Relaxed structures: Mg(OH)2 on SbI3

In the stack, the two sheets are strained by up to about 3% to share a cell.

The stack (H32I18Mg16O32Sb6), relaxed in r2SCAN+rVV10:
104
Lattice="12.6827 0 0 -6.3414 10.9836 0 0 0 24.0917" pbc="T T F"
I 4.199 2.42 6.979
I 8.478 2.419 6.98
I -0.003 2.467 6.98
I -2.143 6.081 6.977
I 2.135 6.084 6.974
I 6.337 6.127 6.98
I -4.203 9.741 6.98
I 4.199 9.743 6.979
I -0.001 9.784 6.974
Sb 2.112 3.664 8.776
Sb 10.564 3.659 8.78
Sb 4.219 7.316 8.778
Sb 8.454 7.313 8.78
Sb -2.108 10.974 8.776
Sb 2.108 10.973 8.778
I 2.133 1.227 10.547
I 6.345 1.186 10.587
I 10.525 1.234 10.576
I -0.005 4.861 10.579
I 4.203 4.896 10.587
I 8.478 4.89 10.597
I -2.131 8.542 10.578
I 6.334 8.492 10.575
I 2.138 8.553 10.596
H 1.898 1.083 13.141
H 5.049 1.071 13.117
H 8.244 1.079 13.108
H 11.419 1.08 13.127
H 0.309 3.809 13.121
H 3.463 3.818 13.117
H 6.645 3.824 13.103
H 9.828 3.824 13.11
H -1.282 6.57 13.105
H 1.899 6.563 13.105
H 5.067 6.582 13.108
H 8.237 6.581 13.109
H -2.878 9.328 13.121
H 0.302 9.329 13.105
H 3.481 9.32 13.11
H 6.656 9.33 13.127
O 1.893 1.087 14.1
O 5.062 1.09 14.077
O 8.238 1.088 14.069
O 11.415 1.089 14.087
O 0.315 3.83 14.081
O 3.481 3.83 14.077
O 6.653 3.834 14.064
O 9.826 3.832 14.071
O -1.274 6.58 14.065
O 1.895 6.581 14.066
O 5.067 6.581 14.069
O 8.237 6.585 14.07
O -2.861 9.332 14.082
O 0.311 9.326 14.066
O 3.488 9.33 14.071
O 6.655 9.332 14.087
Mg 0.315 0.179 15.099
Mg 3.486 0.18 15.097
Mg 6.656 0.179 15.093
Mg 9.827 0.179 15.094
Mg -1.269 2.926 15.095
Mg 1.9 2.925 15.097
Mg 5.071 2.925 15.094
Mg 8.242 2.925 15.093
Mg -2.856 5.671 15.093
Mg 0.315 5.67 15.093
Mg 3.485 5.671 15.093
Mg 6.656 5.672 15.093
Mg -4.44 8.418 15.095
Mg -1.271 8.417 15.093
Mg 1.901 8.417 15.093
Mg 5.071 8.417 15.094
O 0.31 2.007 16.129
O 3.487 2.007 16.126
O 6.654 2.006 16.118
O 9.823 2.006 16.121
O 8.237 4.75 16.116
O -1.274 4.753 16.12
O 1.897 4.753 16.121
O 5.07 4.751 16.118
O -2.858 7.494 16.12
O 0.313 7.497 16.116
O 3.481 7.496 16.118
O 6.654 7.495 16.122
O -4.443 10.24 16.129
O -1.27 10.241 16.121
O 1.897 10.242 16.118
O 5.065 10.24 16.124
H 0.307 1.997 17.089
H 3.479 1.997 17.087
H 6.649 1.997 17.079
H 9.82 1.996 17.082
H -1.278 4.743 17.081
H 1.894 4.743 17.081
H 5.065 4.742 17.079
H 8.234 4.742 17.077
H -2.863 7.488 17.081
H 0.308 7.488 17.077
H 3.478 7.488 17.079
H 6.649 7.488 17.082
H -4.448 10.233 17.089
H -1.276 10.234 17.082
H 1.893 10.234 17.079
H 5.064 10.234 17.084
